Crystal record: Sr2MgAl2In (Cm)

Sr2MgAl2In was derived from Sr2MgIn3 (Cm; itself a constructed crystal) by replacing 66.7% of the In by Al in an ordered pattern.

Method
r2SCAN: meta-GGA DFT, gave the structure
HSE06: hybrid DFT, relaxed for itself
PBEsol: plane-wave DFT, relaxed for itself

Computing times, on virtual CPUs of a shared AMD EPYC server
Method | k-points | One run
r2SCAN | 9×9×6 | 2.3 min on 1 CPU
PBEsol | 9×9×6 | 82 s on 1 CPU
r2SCAN+SOC | 9×9×6 | 2.5 min on 8 CPUs
HSE06 | 7×7×5 | 77 s on 4 CPUs
One run is the wall time to compute the 6-atom cell from scratch, at fixed geometry with those k-points, plus any analysis of its bands, orbitals and charges, which differs between methods.

HSE06 tends to make a metal's bands too wide and its moments too large, so a GGA is often nearer to measurement. The density of states is a broadened average over interpolated bands, and can be 20% or more from the value at the Fermi level itself.

Structure
The crystal is monoclinic, Cm (No. 8), with a = 11.585 Å, b = 4.920 Å, c = 8.049 Å, β = 133.0°. Its sites are Mg 2a (0.6210, 0, 0.801); Sr 2a (0.0050, 0, 0.002), 2a (0.9076, 0, 0.402); In 2a (0.6142, 0, 0.410); Al 2a (0.2891, 0, 0.614), 2a (0.2961, 0, 0.979).

Properties
Property | Method and value
Formation energy (eV/atom) | r2SCAN gives −0.317, HSE06 gives −0.287, PBEsol gives −0.270
Volume per atom (Å³) | r2SCAN gives 27.95, HSE06 gives 28.00, PBEsol gives 27.06
Bulk modulus (GPa) | PBEsol gives 40
Density of states within 0.4 eV of E_F (states/eV per atom) | r2SCAN gives 0.42, HSE06 gives 0.37, PBEsol gives 0.48
Shear modulus (GPa) | PBEsol gives 26
Debye temperature from elasticity (K) | PBEsol gives 289

It has no band gap in r2SCAN. It has none in HSE06 either.

Stability
At 0 K, r2SCAN finds no imaginary vibration at the zone centre. Its r2SCAN energy of mixing from Sr2MgIn3 and Sr2MgAl3 in the Cm structure is +10 meV/atom.